Relaxed surfaces of GaMnFe2 (P4/mmm)

Miller indices refer to the conventional cell with roughly a = 3.7 Å, c = 3.7 Å. A slab's termination, or an adsorbate's site, needn't be the most stable one. Unless it was free, the lattice is the bulk crystal's, which may come from another functional.

A (001) slab (6 Fe, 3 Ga and 3 Mn atoms, net moment 25.7 μB), relaxed in r2SCAN with the first 4 atoms held:
12
Lattice="3.5879 0 0 0 3.5879 0 0 0 24.0768" pbc="T T F"
Ga 0 0 11.059
Mn 1.794 1.794 11.059
Fe 1.794 0 13.018
Fe 0 1.794 13.018
Mn 1.794 1.794 7.032
Ga 0 0 7.165
Fe 1.794 0 9.084
Fe 0 1.794 9.084
Ga 0 0 14.952
Mn 1.794 1.794 14.99
Fe 1.794 0 16.907
Fe 0 1.794 16.907

A (112) slab (28 Fe, 14 Ga and 14 Mn atoms, net moment 120.4 μB), relaxed in r2SCAN:
56
Lattice="5.0741 0 0 0 12.8223 0 0 0 25.1351" pbc="T T F"
Fe 1.252 0.169 7.329
Fe 3.822 0.169 7.329
Mn 2.537 2.425 7.832
Ga 0 2.469 7.79
Mn 2.537 8.854 7.82
Ga 0 9.098 7.797
Fe 1.285 11.019 8.748
Fe 3.789 11.019 8.748
Fe 1.269 4.528 8.757
Fe 3.805 4.528 8.757
Mn 0 6.895 9.201
Ga 2.537 6.774 9.389
Mn 0 0.402 9.5
Ga 2.537 0.401 9.554
Fe 1.267 2.583 10.243
Fe 3.807 2.583 10.243
Fe 1.278 9.005 10.208
Fe 3.796 9.005 10.208
Ga 0 4.828 10.981
Mn 2.537 4.787 11.009
Ga 0 11.206 11.044
Mn 2.537 11.203 11.085
Fe 1.261 7.003 11.722
Fe 3.813 7.003 11.722
Fe 1.266 0.575 11.838
Fe 3.808 0.575 11.838
Mn 0 2.783 12.568
Ga 2.537 2.783 12.568
Mn 0 9.194 12.568
Ga 2.537 9.194 12.568
Fe 1.266 4.99 13.297
Fe 3.808 4.99 13.297
Fe 1.261 11.384 13.413
Fe 3.813 11.384 13.413
Mn 2.537 0.778 14.126
Ga 0 7.182 14.091
Mn 2.537 7.185 14.05
Ga 0 0.737 14.154
Fe 1.267 2.982 14.892
Fe 3.807 2.982 14.892
Fe 1.278 9.383 14.927
Fe 3.796 9.383 14.927
Mn 0 5.164 15.635
Ga 2.537 5.164 15.581
Ga 2.537 11.614 15.746
Mn 0 11.492 15.934
Fe 1.269 1.037 16.378
Fe 3.805 1.037 16.378
Fe 1.285 7.369 16.387
Fe 3.789 7.369 16.387
Ga 0 3.096 17.345
Mn 2.537 3.141 17.303
Ga 0 9.289 17.338
Mn 2.537 9.534 17.315
Fe 1.252 5.396 17.807
Fe 3.822 5.396 17.807

A (113) slab (18 Fe, 9 Ga and 9 Mn atoms, net moment 77.6 μB), relaxed in r2SCAN:
36
Lattice="5.0741 0 0 2.537 8.5607 0 0 0 23.5708" pbc="T T F"
Mn 5.074 4.102 7.067
Ga 2.537 4.35 7.079
Fe 3.812 8.266 7.292
Fe 6.336 8.266 7.292
Mn 2.537 1.941 8.057
Ga 5.074 1.779 8.24
Fe 3.823 6.08 8.343
Fe 6.325 6.08 8.343
Fe 1.257 3.827 9.434
Fe 3.817 3.827 9.434
Mn 2.537 8.091 9.491
Ga 5.074 8.141 9.509
Fe 1.271 1.586 10.571
Fe 3.803 1.586 10.571
Ga 2.537 5.834 10.642
Mn 5.074 5.852 10.673
Mn 2.537 3.588 11.785
Ga 5.074 3.588 11.785
Fe 3.806 7.868 11.785
Fe 6.343 7.868 11.785
Ga 2.537 1.341 12.929
Mn 5.074 1.323 12.898
Fe 3.803 5.589 13
Fe 6.345 5.589 13
Fe 1.257 3.349 14.137
Fe 3.817 3.349 14.137
Ga 2.537 7.594 14.062
Mn 5.074 7.645 14.079
Fe 1.251 1.095 15.228
Fe 3.823 1.095 15.228
Ga 5.074 5.397 15.331
Mn 2.537 5.235 15.514
Fe 3.799 7.47 16.279
Fe 6.349 7.47 16.279
Ga 2.537 2.825 16.491
Mn 5.074 3.073 16.504

A (112) slab (28 Fe, 14 Ga and 14 Mn atoms, net moment 121.1 μB), relaxed in r2SCAN:
56
Lattice="5.0741 0 0 0 12.8223 0 0 0 25.1351" pbc="T T F"
Ga 0 0.327 7.023
Mn 2.537 0.012 7.078
Fe 1.299 2.203 8.049
Fe 3.775 2.203 8.049
Fe 1.263 8.553 8.067
Fe 3.811 8.553 8.067
Mn 0 10.914 8.388
Mn 0 4.511 8.476
Ga 2.537 4.497 8.56
Ga 2.537 10.763 8.637
Fe 1.282 0.191 9.442
Fe 3.792 0.191 9.442
Fe 1.276 6.58 9.491
Fe 3.798 6.58 9.491
Ga 0 2.438 10.239
Mn 2.537 2.415 10.269
Ga 0 8.843 10.267
Mn 2.537 8.777 10.27
Fe 1.266 4.608 10.998
Fe 3.808 4.608 10.998
Fe 1.269 11.01 10.962
Fe 3.805 11.01 10.962
Mn 0 0.4 11.781
Ga 2.537 0.385 11.781
Mn 0 6.812 11.826
Ga 2.537 6.79 11.823
Fe 1.269 2.589 12.568
Fe 3.806 2.589 12.568
Fe 1.269 9 12.568
Fe 3.806 9 12.568
Ga 0 11.21 13.312
Mn 2.537 11.188 13.309
Ga 0 4.793 13.354
Mn 2.537 4.778 13.354
Fe 1.271 0.57 14.137
Fe 3.803 0.57 14.137
Fe 1.268 6.99 14.173
Fe 3.806 6.99 14.173
Ga 2.537 2.74 14.897
Mn 0 2.762 14.867
Mn 0 9.223 14.865
Ga 2.537 9.157 14.868
Fe 1.261 11.42 15.644
Fe 3.813 11.42 15.644
Fe 1.255 4.987 15.693
Fe 3.819 4.987 15.693
Ga 0 7.237 16.498
Ga 0 0.681 16.575
Mn 2.537 0.667 16.659
Mn 2.537 7.086 16.748
Fe 1.238 2.975 17.086
Fe 3.836 2.975 17.086
Fe 1.274 9.447 17.068
Fe 3.8 9.447 17.068
Ga 2.537 4.851 18.113
Mn 0 5.166 18.057
